NdScOS2 (P4/nmm)

This crystal was modelled from LaInOSe2 (P4/nmm; itself a constructed crystal) by replacing In by Sc, then replacing Se by S, then replacing La by Nd.

How was it computed?
VASP relaxed the cell in PBEsol, with PBE PAW potentials (O, S, Sc_sv, Nd), a 520 eV cutoff, Gaussian smearing of 0.1 eV. A copy was also relaxed with the machine-learned potential MACE-MPA-0 and r2SCAN (VASP).

Computing times, on virtual CPUs of a shared Intel Xeon server
Method | k-points | One run
PBEsol (VASP) | 8×8×2 | 2.9 min on 6 CPUs
r2SCAN (VASP) | 8×8×2 | 6.3 min on 16 CPUs
HSE06 (VASP) | 4×4×1 | 11 min on 16 CPUs
MACE-MPA-0 | n/a | under 1 s on 1 CPU
One run is the wall time to compute the 10-atom cell from scratch, at fixed geometry with those k-points, plus any analysis of its bands, orbitals and charges, which differs between methods.

The formation energy's elemental references include the S8 molecule. PBEsol: Without U the 4f levels lie too near the Fermi level. r2SCAN: Without U the 4f levels lie too near the Fermi level. The spins were started parallel, and another order may lie lower.

What does the calculation predict?
Property | Method and value
Formation energy (eV/atom) | PBEsol gives −2.484, MACE-MPA-0 gives −2.465, r2SCAN gives −2.634
Spin moment per atom (μB) | PBEsol gives 0.56, r2SCAN gives 0.58
Volume per atom (Å³) | PBEsol gives 18.22, MACE-MPA-0 gives 19.93, r2SCAN gives 19.32
Bulk modulus (GPa) | MACE-MPA-0 gives 80

It has no band gap in PBEsol, and the states at the Fermi level are mainly Nd f.

What is known of its stability?
At 0 K, MACE-MPA-0 finds no imaginary vibration in a supercell of 40 atoms.

Where are the atoms?
The crystal is tetragonal (P4/nmm). Its primitive cell in fractional coordinates:
a, b, c = 3.752, 3.752, 12.943 Å; α, β, γ = 90°, 90°, 90°
O 0 0 0
O 0.5 0.5 0
S 0.5 0 0.4059
S 0 0.5 0.5941
S 0.5 0 0.7952
S 0 0.5 0.2048
Sc 0.5 0 0.6107
Sc 0 0.5 0.3893
Nd 0.5 0 0.0977
Nd 0 0.5 0.9023